Relaxed structures from a DFT study of the gas-phase addition MoOCl4 + SiH2Cl2 → Mo(SiH2ClO)Cl5

They can include metastable forms and fragments. Learned potentials proposed many of the starting structures.

A free molecule (6 Cl, 2 H, 1 Mo, 1 O and 1 Si atoms, singlet), relaxed in ωB97X-D3(BJ):
11
pbc="F F F"
Mo -0.802 0.184 1.015
Cl -0.149 -1.506 2.376
Cl -1.448 -1.351 -0.651
Cl -0.222 1.629 2.641
Cl -2.945 -0.072 1.705
Cl -1.51 1.955 -0.244
O 0.742 0.173 0.09
Si 1.311 -0.257 -1.438
H 1.489 -1.714 -1.47
H 0.403 0.32 -2.44
Cl 3.131 0.641 -1.584
